Relaxed structures: amorphous Ti50Al30Hf20 oxide

A learned potential made each cell by melting and quenching, and DFT then relaxed it at 0 K.

A cell of the glass, with its volume free (Al10Hf7O63Ti17), relaxed in r2SCAN+rVV10:
97
Lattice="10.3245 0 0 0 10.3245 0 0 0 10.3245" pbc="T T T"
Al 8.226 2.28 0.03
Hf 2.974 4.56 0.008
O 7.451 3.863 0.272
O 4.445 0.376 0.518
O 1.476 0.6 0.848
O 9.998 2.638 0.751
O 4.636 3.407 0.765
Hf 6.661 7.575 0.79
O 4.337 8.037 0.882
Ti 6.043 4.555 1.012
Al 6.313 0.669 1.196
O 9.381 5.785 1.269
O 10.107 9.097 1.277
Hf 3.361 1.798 1.56
Ti 0.185 4.29 1.64
O 7.866 1.526 1.665
O 3.416 5.544 1.704
O 6.602 9.351 1.727
O 1.96 3.404 1.847
O 1.82 8.261 2.224
O 5.965 6.362 2.34
Ti 0.985 10.063 2.401
O 5.266 1.315 2.519
O 1.112 5.624 2.601
Hf 3.549 7.355 2.633
O 8.191 7.647 2.591
Hf 10.201 7.293 2.664
O 6.435 4.009 2.843
O 2.712 0.435 3.086
Al 8.769 2.025 3.078
O 9.449 3.683 3.154
Ti 2.701 4.437 3.286
O 10.174 0.967 3.413
O 3.777 2.98 3.435
Ti 6.848 8.531 3.544
O 4.811 8.717 3.568
Ti 5.748 2.539 3.869
Ti 6.123 5.43 4.078
O 4.094 5.8 4.129
O 0.137 8.908 4.1
Ti 4.141 10.29 4.244
O 7.506 2.063 4.343
O 9.97 6.385 4.533
O 7.371 9.8 4.543
O 1.453 4.184 4.607
Al 9.602 4.616 4.672
O 2.219 7.359 4.65
O 6.563 7.121 4.843
O 5.304 1.138 5.104
O 7.862 5.064 5.102
O 5.511 3.956 5.204
Ti 0.049 0.27 5.284
Ti 0.598 7.708 5.632
O 3.392 9.682 5.687
Al 7.193 0.863 5.767
O 1.424 1.415 5.809
Ti 3.19 6.267 5.878
O 8.999 0.869 6.088
O 9.971 3.633 6.07
Al 7.734 6.53 6.082
Ti 1.717 3.232 6.269
O 3.173 4.486 6.384
O 0.894 9.328 6.516
O 8.972 7.701 6.6
Ti 4.851 3.265 6.837
O 3.331 2.172 7.014
O 1.556 6.676 6.956
O 4.305 6.98 7.018
O 6.373 2.137 7.103
O 6.95 10.016 7.214
Hf 2.626 0.246 7.291
O 6.802 6.692 7.578
Al 9.595 3.594 7.751
O 1.053 3.325 8.044
Hf 7.83 8.476 8.129
O 5.085 4.335 8.196
O 4.452 0.203 8.274
Al 6.105 0.838 8.272
O 9.174 5.178 8.337
Al 5.242 6.104 8.352
Al 2.144 7.211 8.525
O 1.095 0.614 8.704
O 9.162 2.322 8.832
O 2.622 8.894 8.855
O 9.267 9.592 9.077
O 3.337 6.12 9.156
O 6.048 8.661 9.38
O 0.634 7.479 9.452
Ti 0.843 2.177 9.601
O 6.796 1.183 9.844
Ti 9.683 6.096 9.758
Ti 4.303 9.25 9.786
Ti 0.475 9.404 9.846
O 2.628 2.555 9.943
O 8.262 7.331 9.873
O 5.79 5.979 10.099
O 0.95 4.874 10.207

A cell of the glass, with its volume free (Al10Hf7O63Ti17), relaxed in r2SCAN+rVV10:
97
Lattice="10.3364 0 0 0 10.3364 0 0 0 10.3364" pbc="T T T"
O 4.708 4.403 0.024
O 8.883 7.76 0.145
O 8.158 4.921 0.186
Al 2.312 4.152 0.284
Al 6.447 4.21 0.517
Al 4.573 6.277 0.536
O 4.739 0.005 0.618
Al 0.682 1.653 0.609
Al 7.469 6.691 0.737
O 9.505 2.506 1.103
O 2.959 5.611 1.145
O 6.715 8.388 1.084
O 9.048 10.072 1.174
Hf 9.878 4.728 1.329
Ti 7.914 1.353 1.498
O 4.113 7.702 1.65
O 0.527 6.431 1.742
O 6.803 2.964 1.772
O 6.122 5.698 1.775
O 1.385 3.676 1.901
Hf 9.727 8.228 2.087
O 1.394 8.784 2.148
Ti 5.115 9.274 2.064
O 1.03 1.075 2.237
O 8.463 6.496 2.317
O 6.69 0.231 2.543
Hf 2.358 6.976 2.554
O 4.214 3.384 2.87
Al 2.102 10.208 2.932
O 3.837 10.089 3.048
Al 2.612 3.75 3.193
Al 5.824 3.074 3.264
O 8.765 1.398 3.408
Ti 0.057 2.311 3.443
O 9.767 4.133 3.405
O 5.899 8.079 3.548
Hf 6.919 6.342 3.654
O 8.632 8.975 3.688
O 2.084 5.327 3.826
O 0.487 7.328 4.133
Ti 7.598 0.023 4.152
O 1.927 2.503 4.245
O 6.396 4.461 4.252
O 6.195 1.823 4.458
Ti 0.253 5.49 4.465
O 3.137 7.881 4.465
O 1.406 10.196 4.554
O 8.619 6.125 5.042
Ti 4.837 8.16 5.147
O 10.249 2.175 5.369
O 5.721 6.533 5.471
O 6.143 9.786 5.451
Hf 1.338 8.423 5.614
O 3.551 0.908 5.818
Ti 1.769 1.363 5.764
Ti 5.276 1.338 5.94
O 8.325 0.564 6.083
Ti 6.121 4.561 6.14
O 0.652 4.989 6.091
Al 8.891 2.195 6.457
O 5.015 3.141 6.53
O 7.657 3.447 6.534
Ti 8.819 6.705 6.769
O 10.002 8.09 6.809
O 2.215 7.335 6.996
O 7.401 7.949 6.988
O 4.508 8.38 6.968
O 1.254 10.081 6.994
Ti 7.289 9.807 7.219
O 1.778 2.306 7.433
O 7.223 5.608 7.426
O 4.852 5.303 7.474
O 6.13 0.899 7.567
O 9.511 2.895 8.023
Hf 0.874 4.178 7.959
Hf 5.741 7.078 7.99
O 9.536 5.521 8.075
Ti 8.126 4.205 8.382
Ti 2.906 8.23 8.39
Ti 0.218 9.504 8.41
O 8.693 9.79 8.53
Ti 4.524 3.825 8.577
O 3.374 10.095 8.731
O 4.207 2.009 8.849
O 2.751 4.403 8.773
Al 2.444 1.342 8.863
O 6.244 9.129 8.883
O 6.591 3.524 9.117
Ti 5.135 0.388 9.287
O 3.975 7.142 9.311
O 1.245 8.335 9.253
O 0.75 0.631 9.469
O 6.229 6.44 9.819
O 0.606 4.516 9.975
Ti 7.781 9.326 10.246
O 7.087 0.849 10.291
O 2.18 2.366 10.311

A cell of the glass, with its volume free (Al10Hf7O63Ti17), relaxed in r2SCAN+rVV10:
97
Lattice="10.2728 0 0 0 10.2728 0 0 0 10.2728" pbc="T T T"
O 3.18 7.861 0.041
O 5.484 4.642 0.092
Ti 9.443 9.495 0.203
O 0.461 4.976 0.276
O 0.971 10.001 0.476
O 1.703 2.319 0.613
Ti 7.201 7.583 0.747
Al 10.13 6.591 0.778
O 6.592 1.154 0.888
O 3.204 4.94 0.975
O 8.831 0.497 1.272
Ti 0.295 3.586 1.333
O 9.053 8.021 1.307
Ti 2.405 0.758 1.557
O 6.941 5.989 1.82
Al 2.807 7.747 1.775
O 8.739 3.314 1.905
O 1.217 7.061 1.879
O 4.101 1.462 2
Hf 4.933 5.194 2.08
O 6.526 8.803 2.071
Al 7.393 0.133 2.275
O 9.462 5.763 2.46
O 4.274 7.081 2.49
O 2.658 9.342 2.523
O 6.208 3.671 2.679
Ti 7.992 4.65 2.813
O 1.374 1.069 3.058
O 1.002 3.63 3.08
O 6.464 1.157 3.349
Ti 5.059 2.45 3.393
O 3.817 3.997 3.429
Al 0.276 6.814 3.462
Ti 5.695 7.892 3.625
O 8.432 10.079 3.8
O 0.324 8.586 3.877
Al 1.661 9.77 4.03
Al 2.276 4.436 4.203
O 5.898 6.072 4.233
Al 0.641 2.119 4.32
O 1.67 6.136 4.333
O 4.919 9.169 4.502
O 8.08 4.526 4.724
O 7.273 8.1 4.714
O 9.219 2.324 4.87
O 9.357 6.814 4.961
Ti 9.059 8.722 4.987
Hf 7.484 1.145 5.067
O 5.401 2.339 5.186
O 0.885 0.582 5.317
O 2.638 8.982 5.323
O 1.59 3.211 5.364
Hf 7.415 6.263 5.617
O 3.024 4.983 5.994
Hf 2.222 7.164 6.086
O 4.207 7.148 6.197
O 6.216 0.092 6.273
Ti 8.804 3.496 6.337
Ti 4.371 9.311 6.33
O 8.792 10.176 6.371
O 7.424 2.495 6.734
O 0.341 8.389 6.722
Al 0.322 10.189 6.807
O 3.887 0.756 6.936
Al 4.506 5.394 6.875
Ti 1.632 4.098 7.024
Ti 5.26 1.955 7.071
O 8.619 5.185 7.243
O 6.209 5.705 7.18
O 8.027 7.79 7.18
O 0.986 5.827 7.264
O 0.065 2.993 7.422
O 4.766 3.631 7.494
Hf 9.667 6.9 7.938
O 2.828 8.388 7.897
Hf 7.26 9.606 7.883
O 5.332 8.739 7.966
O 1.188 0.429 8.254
O 3.832 5.865 8.504
O 2.226 3.448 8.596
O 6.158 1.043 8.705
O 8.815 0.458 8.904
Al 4.356 7.544 8.934
Hf 6.944 5.229 9.02
Ti 0.93 2.1 9.101
O 7.502 3.364 9.304
Ti 2.063 9.112 9.401
O 0.358 7.86 9.501
Ti 3.76 4.351 9.695
O 8.528 6.297 9.727
O 4.241 2.531 9.792
O 5.883 7.017 9.833
O 7.627 8.893 9.778
Ti 7.949 1.783 9.972
O 9.757 2.512 10.049
O 3.376 0.062 10.137
Ti 4.947 1.083 10.269

A cell of the glass, with its volume free (Al10Hf7O63Ti17), relaxed in r2SCAN+rVV10:
97
Lattice="10.2623 0 0 0 10.2623 0 0 0 10.2623" pbc="T T T"
Ti 0.934 1.193 0.02
O 7.213 3.326 0.09
O 9.346 2.087 0.314
O 9.064 7.494 0.255
Al 0.52 7.939 0.314
Al 4.962 8.075 0.322
O 0.622 9.681 0.264
O 6.66 8.598 0.408
Ti 3.237 3.549 0.493
O 10.096 4.661 0.484
Al 4.584 1.013 0.752
O 4.96 4.655 0.941
O 1.633 2.693 1.02
O 2.365 5.105 0.999
O 6.402 1.081 1.114
O 7.172 5.956 1.156
O 4.631 9.599 1.459
Ti 7.876 2.11 1.63
O 0.606 6.775 1.717
O 4.683 7.168 1.845
Al 6.721 9.631 1.842
O 4.04 2.203 2.061
Ti 8.821 6.87 2.06
O 8.254 0.324 2.338
Hf 0.842 4.61 2.331
Ti 5.53 5.653 2.353
O 2.352 8.577 2.52
O 7.055 3.212 2.82
O 7.498 8.067 2.777
O 9.722 3.094 3.01
O 9.811 8.349 3.022
Ti 4.053 8.754 3.114
O 9.365 5.516 3.222
Ti 1.193 7.693 3.538
Ti 3.855 2.995 3.644
O 2.034 3.251 3.571
O 4.357 4.754 3.616
O 5.918 9.444 3.58
O 1.829 5.931 3.821
O 6.824 5.855 3.861
Ti 8.803 9.733 3.899
Hf 8.13 4.147 4.215
O 0.027 0.288 4.292
O 4.586 7.365 4.401
O 3.628 10.066 4.359
Ti 6.641 7.637 4.471
Hf 0.575 2.196 4.574
O 7.536 0.554 4.992
O 4.793 2.121 4.951
O 8.425 8.163 5.115
O 1.746 8.359 5.225
Hf 5.502 0.228 5.326
Hf 3.265 5.91 5.323
O 8.991 2.621 5.365
O 6.634 3.752 5.77
Al 2.526 9.885 5.831
O 1.93 1.326 5.857
O 0.861 3.663 5.967
O 8.699 5.266 6.069
O 6.345 8.737 6.098
O 3.625 4.119 6.19
O 1.436 6.065 6.437
O 6.039 6.256 6.522
Ti 8.078 1.569 6.56
Al 5.062 3.03 6.552
Al 0.051 5.054 6.673
O 4.229 9.705 6.751
O 6.227 1.516 7.013
O 3.502 7.066 6.999
Ti 8.485 8.631 6.954
Ti 7.12 4.978 7.094
O 8.874 0.12 7.274
Hf 2.121 2.898 7.37
O 10.003 7.778 7.383
Ti 1.59 7.653 7.49
O 3.849 1.913 7.607
Hf 5.238 7.853 7.607
O 2 9.468 7.599
O 8.2 2.754 8.064
O 5.762 3.906 8.172
O 7.366 7.996 8.228
O 0.122 4.549 8.352
Ti 3.576 0.125 8.519
O 0.994 1.754 8.593
Ti 6.164 2.122 8.991
O 2.586 4.082 9.036
O 7.78 5.354 8.955
O 5.379 0.448 9.177
O 4.057 8.624 9.169
O 1.408 6.973 9.316
O 5.602 6.635 9.444
Ti 9 3.68 9.519
Al 1.269 5.195 9.682
Al 7.449 7.195 9.828
Al 6.224 4.901 9.932
O 4.715 2.588 9.994
O 2.943 0.749 10.143

A cell of the glass, with its volume free (Al12Hf6O66Ti18), relaxed in r2SCAN+rVV10:
102
Lattice="10.4485 0 0 0 10.4485 0 0 0 10.4485" pbc="T T T"
Al 9.403 0.343 0.104
O 5.333 3.711 0.213
O 1.263 6.533 0.178
Ti 9.572 3.886 0.297
O 6.59 6.015 0.289
O 9.626 8.759 0.374
O 9.246 2.091 0.742
O 3.166 5.036 0.704
O 3.415 9.828 0.66
Ti 2.583 3.295 0.907
O 0.769 0.342 0.968
O 5.807 0.849 1.116
Ti 5.126 5.572 1.147
O 4.077 7.163 1.38
Al 5.535 2.546 1.516
O 7.03 8.647 1.625
O 8.505 0.123 1.804
Ti 2.235 6.42 1.848
O 9.199 4.322 2.038
Ti 8.845 8.602 2.017
Al 3.741 8.747 2.074
O 3.975 3.037 2.224
O 1.416 3.226 2.273
O 6.983 3.025 2.395
Ti 6.541 10.091 2.54
Ti 8.568 1.899 2.634
Al 0.802 0.162 2.711
O 2.196 8.219 2.717
O 5.725 5.182 2.839
O 8.636 7.015 2.829
O 0.64 6.448 2.966
O 4.7 9.915 3.013
O 10.313 9.195 3.233
Al 9.701 5.442 3.288
O 3.006 5.493 3.336
O 10.227 1.499 3.357
O 2.183 0.73 3.642
O 7.304 0.87 3.709
Al 7.166 4.328 3.653
Ti 1.093 2.731 4.022
Al 3.845 0.584 4.142
Hf 4.278 3.938 4.13
O 4.442 7.717 4.06
Al 0.74 7.882 4.074
O 4.932 1.925 4.172
O 7.044 8.817 4.163
O 0.161 4.279 4.438
O 8.307 5.396 4.475
Al 7.881 7.212 4.53
O 8.293 2.89 4.566
Al 3.249 6.617 4.71
Al 6.599 2.096 4.876
O 2.634 3.084 5.02
O 6.096 3.867 4.998
O 9.596 7.544 5.228
Ti 5.459 8.607 5.204
O 1.895 7.482 5.409
O 4.368 10.212 5.616
O 4.027 5.369 5.682
O 6.525 6.993 5.728
O 0.472 2.165 5.917
Hf 9.446 3.768 6.118
O 6.432 1.428 6.465
O 8.909 0.053 6.719
O 4.34 7.945 6.677
O 1.148 9.638 6.724
Ti 2.247 2.877 6.954
Ti 9.654 7.036 7.005
Ti 0.161 0.602 7.14
O 4.022 2.16 7.07
Hf 5.223 6.174 7.144
Al 4.892 0.528 7.18
O 8.823 5.448 7.206
O 0.928 4.345 7.296
O 6.351 9.59 7.337
O 8.784 2.502 7.522
Hf 2.51 8.284 7.489
Ti 7.755 1.019 7.708
O 0.785 6.835 7.947
O 1.715 1.547 8.012
O 5.97 4.54 8.092
O 3.228 6.434 8.298
O 9.036 8.124 8.289
O 3.059 3.948 8.424
O 6.7 6.993 8.365
O 3.654 10.074 8.392
Ti 7.145 8.801 8.697
O 5.667 1.233 8.825
Hf 4.843 3.082 8.796
Ti 1.77 5.213 8.769
O 10.4 0.419 9.045
Ti 7.642 5.518 9.272
O 1.553 8.762 9.302
O 7.958 0.002 9.386
Hf 1.927 0.296 9.721
O 8.046 3.814 9.723
Ti 0.104 7.597 9.715
O 9.304 5.977 9.942
O 5.747 8.912 9.924
O 0.943 3.937 10.129
Ti 4.867 10.392 10.087
O 3.252 1.916 10.233

A cell of the glass, with its volume free (Al10Hf7O63Ti17), relaxed in r2SCAN+rVV10:
97
Lattice="10.2186 0 0 0 10.2186 0 0 0 10.2186" pbc="T T T"
O 2.208 2.667 0.035
O 3.934 7.371 0.123
O 7.33 0.807 0.27
Al 5.752 4.048 0.266
O 5.153 2.241 0.531
O 2.788 0.032 0.562
O 1.748 5.221 0.648
O 9.27 6.223 0.62
O 5.252 9.434 0.613
Ti 10.157 4.625 0.663
Ti 10.184 8.863 0.707
Ti 8.486 2.22 0.891
O 6.926 7.294 1.392
Ti 3.52 2.36 1.518
O 8.456 3.996 1.565
Ti 6.068 0.445 1.844
O 9.905 1.763 1.776
Hf 4.941 7.748 1.912
O 5.929 4.406 2.029
O 9 8.577 2.317
O 1.094 9.306 2.261
Al 2.145 5.223 2.354
Al 2.752 10.118 2.362
O 4.403 0.921 2.487
O 3.422 3.869 2.498
O 0.655 4.139 2.548
O 2.142 1.555 2.632
O 7.327 1.763 2.597
O 3.593 6.267 2.714
O 6.371 9.191 2.937
Ti 7.609 4.458 3.136
O 3.509 8.702 3.078
Al 0.692 2.384 3.188
Ti 7.583 7.659 3.258
Ti 4.821 4.921 3.478
O 8.594 5.919 3.474
O 5.885 6.625 3.464
O 1.32 6.335 3.615
Hf 10.136 9.263 3.923
O 9.952 1.009 4.109
Al 8.302 1.716 4.082
Al 2.629 7.506 4.104
O 8.788 3.414 4.18
O 6.265 4.167 4.486
Hf 0.091 4.97 4.665
O 1.132 3.188 4.8
O 8.682 8.142 4.782
O 1.584 8.784 4.994
O 7.529 0.617 5.137
O 3.883 4.205 5.057
O 3.611 6.819 5.428
O 5.165 9.182 5.743
O 6.699 6.768 5.858
O 2.592 1.085 5.965
O 5.269 1.788 6.002
O 9.149 5.566 6.19
O 1.384 5.743 6.216
Al 1.163 2.223 6.338
Ti 5.71 3.7 6.3
Ti 5.121 7.472 6.301
Ti 6.398 0.167 6.393
Ti 3.059 5.048 6.437
Al 1.856 9.738 6.549
Ti 8.299 7.186 6.595
O 0.352 0.447 6.886
O 7.297 3.731 6.884
O 9.99 3.003 7.02
O 4.901 5.331 7.153
O 7.508 8.954 7.176
Ti 3.844 1.701 7.325
O 9.922 8.147 7.301
O 2.526 3.294 7.428
O 2.464 8.474 7.676
O 7.623 1.143 7.876
Hf 8.905 4.175 8.023
O 5.043 2.889 8.124
Hf 1.094 6.941 8.116
O 5.039 7.798 8.144
Hf 9.088 9.909 8.093
O 5.111 0.347 8.208
O 2.812 5.804 8.327
O 8.186 6.276 8.305
O 2.652 0.631 8.417
O 0.47 5.079 8.845
Ti 4.627 6.133 9.049
Ti 6.336 1.689 9.077
Hf 3.881 9.22 9.247
Al 2.364 4.306 9.352
O 7.172 3.289 9.598
O 0.106 0.24 9.78
Al 1.676 1.046 9.824
O 9.624 3.168 9.807
O 6.232 5.709 9.818
O 8.612 8.632 9.759
O 4.096 4.509 9.958
Ti 7.842 6.939 10.046
O 1.023 7.856 9.957
